Relaxed structures from a DFT study of these cases:
- MoO2Cl2 adsorbed on a full inhibitor layer of butanethiol (bound by BuSH + OH* → C4H9S* + H2O; 4.1 per nm²) on amorphous MoO3 with 4.1 OH per nm² (a model of molybdenum's native oxide)
- the reaction [C4H9S]* + MoO2Cl2 → Cl* + [C4H9S]MoO2Cl at a full inhibitor layer of butanethiol (bound by BuSH + OH* → C4H9S* + H2O; 4.1 per nm²) on amorphous MoO3 with 4.1 OH per nm² (a model of molybdenum's native oxide)
- MoO2Cl2 adsorbed on a full inhibitor layer of butanethiol (bound by BuSH + OH* → C4H9S* + H2O; 4.1 per nm²), less one molecule per cell, on amorphous MoO3 with 4.1 OH per nm² (a model of molybdenum's native oxide)
- the reaction O-H* + MoO2Cl2 → O-MoO2Cl* + HCl at a full inhibitor layer of butanethiol (bound by BuSH + OH* → C4H9S* + H2O; 4.1 per nm²), less one molecule per cell, on amorphous MoO3 with 4.1 OH per nm² (a model of molybdenum's native oxide)
- the reaction [C4H9S]* + MoO2Cl2 → Cl* + [C4H9S]MoO2Cl at a full inhibitor layer of butanethiol (bound by BuSH + OH* → C4H9S* + H2O; 4.1 per nm²), less one molecule per cell, on amorphous MoO3 with 4.1 OH per nm² (a model of molybdenum's native oxide)

They can include metastable forms and reference structures, such as a clean host or a free molecule. Learned potentials proposed many of the starting structures, and made any amorphous part.

A slab (C20Cl2H46Mo25O72S5), relaxed in r2SCAN+rVV10 with the first 43 atoms held:
170
Lattice="13 0 0 -6.5 11.2583 0 0 0 30" pbc="T T F"
O -2.151 4.494 6
O -0.95 9.185 7.229
O 8.567 1.091 7.396
Mo -2.117 4.834 7.626
O -1.539 6.527 7.747
O 6.435 5.624 7.984
O 9.152 5.327 8.115
O -0.499 4.087 8.322
O 10.257 3.019 8.43
O 5.813 8.746 8.506
O 2.169 2.164 8.592
O 3.189 4.625 8.637
Mo -1.074 8.255 8.609
O 0.763 7.199 8.722
Mo 8.963 1.84 8.828
O 2.924 8.847 8.979
O 7.749 3.328 9.081
Mo 7.602 5.463 9.164
O -2.623 8.65 9.317
O 4.824 2.537 9.488
Mo 2.947 3.269 9.6
O 0.022 9.267 9.84
O 9.829 0.616 9.915
O -0.38 1.605 9.937
O 7.693 7.056 9.885
Mo 1.635 8.255 9.87
Mo -0.291 3.282 9.985
O -5.095 9.765 10.029
O 7.378 1.193 10.089
Mo 6.277 8.704 10.109
O -2.503 11.09 10.23
Mo 6.331 2.698 10.397
O 1.331 3.843 10.587
O 6.424 4.612 10.554
O -1.199 6.78 10.633
O 5.244 7.024 10.683
O 5.21 9.742 10.908
Mo -3.538 9.984 10.949
O 9.081 5.018 10.977
O -1.529 3.874 11.064
O 2.178 7.141 11.236
O 3.85 4.557 11.278
O 2.118 9.838 11.312
O 3.01 2.066 11.468
Mo 9.018 0.25 11.619
O 9.109 2.437 11.664
Mo 4.893 5.76 11.896
O -2.618 8.665 12.033
O 6.001 2.452 12.059
Mo 9.679 4.027 12.253
Mo -1.516 7.231 12.252
O -4.105 10.907 12.332
O 7.515 8.336 12.351
O 10.345 0.205 12.63
O 7.561 0.52 12.9
O 0.12 7.681 12.85
O 0.805 2.034 13.002
O -2.219 5.787 12.956
O 6.064 5.062 13.095
O 3.901 6.651 13.092
Mo 2.74 1.692 13.154
Mo 1.915 6.922 13.238
O 4.563 0.811 13.5
O 11.091 3.171 13.527
O 8.541 4.33 13.533
O 1.44 5.368 13.692
O 3.268 3.098 13.909
Mo 6.25 1.171 13.978
Mo 7.275 8.413 14.066
Mo -0.536 2.295 14.223
O 5.829 9.422 14.323
O 6.596 2.823 14.644
O 2.094 7.863 14.63
O 7.14 6.733 14.673
O -1.956 8.012 14.752
O 2.168 0.698 14.864
O 11.854 0.754 14.883
Mo 6.876 4.762 14.852
O -4.413 9.087 15.032
O 3.122 10.46 15.089
O 6.374 0.201 15.37
O 0.07 3.194 15.512
Mo 4.654 10.341 15.732
H -1.803 10.783 15.824
O 5.576 4.917 15.889
H 3.261 5.617 15.932
O 8.243 4.714 16.038
Mo -2.6 8.322 16.313
O -2.543 10.358 16.302
S 4.776 8.117 16.437
H 2.424 3.314 16.496
Mo -4.563 11.178 16.501
O 6.731 10.75 16.602
O -3.626 6.825 16.745
C 2.853 5.386 16.921
H 1.793 5.661 16.875
H 7.135 2.825 17.15
H 4.051 3.6 17.114
C 3.006 3.907 17.198
H 2.513 7.98 17.153
H 7.9 1.237 17.283
O -1.321 7.981 17.423
O 2.12 1.177 17.598
C 3.464 7.727 17.621
H -0.727 2.817 17.724
S 3.722 11.053 17.717
C 7.721 2.181 17.803
S -1.34 5.089 17.783
Mo 9.009 5.225 17.774
H 5.128 1.795 18.029
S 9.38 2.938 17.973
C 3.542 6.248 17.967
H 4.588 5.942 18.083
H 2.679 3.647 18.209
H 6.628 8.996 18.16
S -4.036 9.432 18.205
H 0.567 3.854 18.271
C -0.483 3.605 18.439
H 5.823 0.249 18.48
H 7.538 7.542 18.483
H 3.595 8.383 18.486
O 7.523 5.175 18.555
O 0.935 7.164 18.74
C 7.454 8.594 18.741
C 5.643 1.268 18.839
H 3.062 6.099 18.94
H 12.111 0.356 19.065
C 6.985 1.953 19.112
H 5.207 9.902 19.151
C 4.786 10.906 19.17
Mo -0.623 6.974 19.337
H 6.822 2.914 19.61
H 7.588 1.334 19.785
H 0.848 1.687 19.849
Cl -3.29 6.489 19.759
H 3.813 0.712 19.854
H 11.439 2.477 19.927
C -0.725 3.179 19.88
H 2.185 10.058 19.857
C 4.744 1.24 20.067
H 5.262 7.899 20.114
C 7.241 8.758 20.24
Cl -1.097 9.024 20.267
H 10.012 0.87 20.409
H 4.492 2.255 20.385
H 1.356 3.269 20.383
C 3.968 11.132 20.437
C 0.539 2.543 20.461
H -1.002 4.03 20.501
H 6.977 9.798 20.467
H 6.509 6.777 20.595
O -0.401 6.031 20.717
C 6.159 7.804 20.739
H 3.356 9.091 20.732
C 2.892 10.083 20.694
H -4.826 8.558 20.773
H 5.233 0.735 20.904
H 4.671 11.141 21.277
C 0.368 2.129 21.915
H 8.138 0.057 21.963
H -0.445 1.409 22.032
C 2.14 10.345 21.991
C 5.8 8.039 22.199
H 1.379 9.584 22.165
H 1.278 1.67 22.305
H 5.42 9.053 22.353
H 0.132 2.994 22.538
H 5.033 7.341 22.539
H 6.676 7.915 22.839
H 2.82 10.349 22.846

A slab (C16ClH37Mo24O70S4), relaxed in r2SCAN+rVV10 with the first 43 atoms held:
152
Lattice="13 0 0 -6.5 11.2583 0 0 0 30" pbc="T T F"
O -2.151 4.494 6
O -0.95 9.185 7.229
O 8.567 1.091 7.396
Mo -2.117 4.834 7.626
O -1.539 6.527 7.747
O 6.435 5.624 7.984
O 9.152 5.327 8.115
O -0.499 4.087 8.322
O 10.257 3.019 8.43
O 5.813 8.746 8.506
O 2.169 2.164 8.592
O 3.189 4.625 8.637
Mo -1.074 8.255 8.609
O 0.763 7.199 8.722
Mo 8.963 1.84 8.828
O 2.924 8.847 8.979
O 7.749 3.328 9.081
Mo 7.602 5.463 9.164
O -2.623 8.65 9.317
O 4.824 2.537 9.488
Mo 2.947 3.269 9.6
O 0.022 9.267 9.84
O 9.829 0.616 9.915
O -0.38 1.605 9.937
O 7.693 7.056 9.885
Mo 1.635 8.255 9.87
Mo -0.291 3.282 9.985
O -5.095 9.765 10.029
O 7.378 1.193 10.089
Mo 6.277 8.704 10.109
O -2.503 11.09 10.23
Mo 6.331 2.698 10.397
O 1.331 3.843 10.587
O 6.424 4.612 10.554
O -1.199 6.78 10.633
O 5.244 7.024 10.683
O 5.21 9.742 10.908
Mo -3.538 9.984 10.949
O 9.081 5.018 10.977
O -1.529 3.874 11.064
O 2.178 7.141 11.236
O 3.85 4.557 11.278
O 2.118 9.838 11.312
O 3.017 2.067 11.456
Mo 9.025 0.247 11.627
O 9.095 2.445 11.721
Mo 4.9 5.763 11.894
O -2.694 8.6 11.963
O 5.99 2.446 12.057
Mo 9.668 4.051 12.283
Mo -1.513 7.226 12.261
O -4.117 10.899 12.335
O 7.29 8.274 12.384
O 10.311 0.182 12.692
O 0.144 7.727 12.774
O 7.541 0.494 12.877
O -2.138 5.721 12.931
O 0.814 2.007 13.014
Mo 2.743 1.676 13.13
O 6.106 5.097 13.081
O 3.92 6.667 13.091
Mo 1.948 7.059 13.23
O 4.551 0.798 13.47
O 11.092 3.115 13.544
O 8.579 4.395 13.603
Mo 6.24 1.168 13.944
O 3.244 3.072 13.922
O 1.476 5.573 13.88
Mo 7.155 8.386 14.108
Mo -0.521 2.273 14.244
O -1.932 7.956 14.397
O 2.191 8.179 14.477
O 5.708 9.367 14.518
O 6.616 2.802 14.605
O 7.025 6.746 14.828
O 2.205 0.638 14.863
O 11.968 0.704 14.936
Mo 6.763 4.773 14.897
O -4.442 9.077 14.888
O 6.355 0.195 15.345
O 0.088 3.194 15.515
O 3.216 10.603 15.704
O 5.346 4.808 15.775
H -1.606 10.72 15.813
Mo 4.845 10.404 16.01
Mo -2.288 8.168 16.078
O -2.403 10.215 16.102
O 8.011 4.699 16.213
H 3.253 6.025 16.322
O -3.18 6.559 16.447
Mo -4.348 10.992 16.418
H 1.51 6.02 16.469
H 7.44 2.273 16.606
H 2.419 3.717 16.687
O -6.071 10.578 16.659
H 2.199 8.583 16.842
S 9.746 2.555 16.87
O -0.818 8.004 16.871
H 8.253 0.762 16.99
C 2.434 5.853 17.031
S 4.566 8.33 17.048
C 8.139 1.803 17.297
Mo 9.642 4.85 17.313
C 2.505 4.415 17.519
O 2.473 0.915 17.571
H 7.713 7.219 17.648
C 2.846 8.277 17.668
Cl -1.106 4.961 17.752
H -0.09 1.84 17.864
S 10.937 0.508 17.956
H 3.456 4.222 18.024
S -3.787 9.056 17.998
H 5.593 1.701 18.099
H 6.882 8.701 18.115
H 1.699 4.191 18.224
C 2.527 6.874 18.159
C 7.736 8.064 18.34
H 6.36 0.191 18.547
H 2.786 9.029 18.462
C -0.545 1.23 18.645
C 7.643 1.92 18.721
H 1.571 6.925 18.695
C 6.272 1.246 18.829
O 8.907 4.966 18.802
H 0.129 0.396 18.853
H 3.282 6.563 18.89
H 7.558 2.97 19.01
H 6.421 5.932 19.277
H 8.354 1.45 19.41
H -1.603 2.798 19.672
C 7.679 7.599 19.787
C -0.858 2.029 19.9
H 5.546 7.33 19.865
C 6.448 6.729 20.028
H 8.582 7.036 20.036
C 5.674 1.368 20.222
H 0.058 2.567 20.169
H 4.69 0.898 20.265
H 5.557 2.417 20.506
H 7.657 8.47 20.451
H 10.791 0.604 20.777
H 6.311 0.889 20.97
C 11.676 1.179 21.074
H 12.452 0.444 21.317
C 6.43 6.122 21.423
H 5.534 5.521 21.585
H 7.3 5.477 21.573
H 10.559 2.74 22.076
H 6.455 6.898 22.192
C 11.35 2.02 22.299
H -0.775 2.585 22.63
H 11.016 1.402 23.133

A slab (C16ClH37Mo24O70S4), relaxed in r2SCAN+rVV10 with the first 43 atoms held:
152
Lattice="13 0 0 -6.5 11.2583 0 0 0 30" pbc="T T F"
O -2.151 4.494 6
O -0.95 9.185 7.229
O 8.567 1.091 7.396
Mo -2.117 4.834 7.626
O -1.539 6.527 7.747
O 6.435 5.624 7.984
O 9.152 5.327 8.115
O -0.499 4.087 8.322
O 10.257 3.019 8.43
O 5.813 8.746 8.506
O 2.169 2.164 8.592
O 3.189 4.625 8.637
Mo -1.074 8.255 8.609
O 0.763 7.199 8.722
Mo 8.963 1.84 8.828
O 2.924 8.847 8.979
O 7.749 3.328 9.081
Mo 7.602 5.463 9.164
O -2.623 8.65 9.317
O 4.824 2.537 9.488
Mo 2.947 3.269 9.6
O 0.022 9.267 9.84
O 9.829 0.616 9.915
O -0.38 1.605 9.937
O 7.693 7.056 9.885
Mo 1.635 8.255 9.87
Mo -0.291 3.282 9.985
O -5.095 9.765 10.029
O 7.378 1.193 10.089
Mo 6.277 8.704 10.109
O -2.503 11.09 10.23
Mo 6.331 2.698 10.397
O 1.331 3.843 10.587
O 6.424 4.612 10.554
O -1.199 6.78 10.633
O 5.244 7.024 10.683
O 5.21 9.742 10.908
Mo -3.538 9.984 10.949
O 9.081 5.018 10.977
O -1.529 3.874 11.064
O 2.178 7.141 11.236
O 3.85 4.557 11.278
O 2.118 9.838 11.312
O 3.058 2.063 11.415
Mo 9.022 0.246 11.623
O 9.103 2.447 11.722
Mo 4.89 5.77 11.894
O -2.699 8.605 11.978
O 5.991 2.443 12.057
Mo 9.677 4.047 12.285
Mo -1.521 7.231 12.257
O -4.113 10.903 12.328
O 7.232 8.331 12.479
O 10.313 0.182 12.679
O 0.824 2.013 12.845
O 0.121 7.737 12.805
O 7.538 0.487 12.866
O -2.155 5.743 12.943
Mo 2.735 1.689 13.085
O 6.095 5.102 13.086
O 3.912 6.668 13.091
Mo 1.948 7.088 13.239
O 4.533 0.8 13.468
O 11.117 3.166 13.557
O 8.59 4.373 13.62
Mo 6.228 1.147 13.931
O 3.221 3.088 13.884
O 1.478 5.625 13.939
Mo -0.467 2.25 14.133
Mo 7.126 8.373 14.21
O -2.032 7.988 14.466
O 2.203 8.238 14.451
O 6.606 2.766 14.608
O 5.617 9.192 14.715
O 2.114 0.689 14.801
O 12.008 0.687 14.776
O 7.161 6.69 14.846
Mo 6.771 4.752 14.858
O -4.519 9.151 15.019
O 6.335 0.158 15.329
O 0.278 3.058 15.414
O 3.192 10.664 15.604
O 5.407 4.809 15.81
H -1.624 10.868 15.813
Mo 4.803 10.498 15.988
Mo -2.363 8.394 16.112
O -2.461 10.396 16.064
O 8.102 4.651 16.273
H 1.741 6.343 16.421
Mo -4.436 11.166 16.422
H 7.422 2.206 16.466
H 3.479 6.359 16.633
O -3.325 6.817 16.65
O -6.153 10.791 16.721
S 9.709 2.417 16.761
H 2.551 4.036 16.781
Cl -1.104 4.947 16.94
O -0.896 8.222 16.905
H 2.198 8.837 16.9
H 8.118 0.718 17.067
C 8.062 1.794 17.243
Mo 9.636 5.042 17.186
C 2.534 6.172 17.155
O 2.421 1.158 17.49
H -0.234 2.329 17.577
C 2.501 4.726 17.625
H 7.581 7.615 17.657
S 4.492 8.829 17.666
S 10.806 0.966 17.847
H 5.498 1.991 17.919
C 2.672 8.61 17.855
S -3.807 9.338 18.073
H 1.58 4.508 18.174
H 3.343 4.508 18.29
C 2.375 7.18 18.288
C -0.678 1.799 18.42
C 7.74 8.329 18.469
H 6.889 9.006 18.49
H 6.12 0.502 18.605
C 7.529 2.139 18.615
H 2.344 9.336 18.602
H -0.03 0.949 18.653
C 6.105 1.59 18.738
H 1.342 7.154 18.657
H 7.513 3.224 18.755
O 9.286 5.019 18.822
H 3.018 6.909 19.135
H 6.691 5.945 19.197
H 8.171 1.721 19.399
H -1.706 3.413 19.413
C -0.932 2.673 19.634
H -0.011 3.243 19.802
H 8.846 7.089 19.846
C 7.893 7.621 19.807
C 6.749 6.638 20.045
H 4.439 1.556 20.118
C 5.456 1.947 20.067
H 5.8 7.182 20.053
H 5.406 3.031 20.194
H 7.918 8.366 20.61
H 10.822 1.273 20.693
H 6.021 1.537 20.908
C 11.7 1.898 20.892
H -0.485 1.212 21.145
H 7.844 5.264 21.31
C 6.925 5.856 21.338
H 6.091 5.173 21.51
H 10.578 3.493 21.833
C -1.59 2.824 22.065
H 6.988 6.527 22.198
H -0.722 3.445 22.297
H 11.15 2.263 22.963
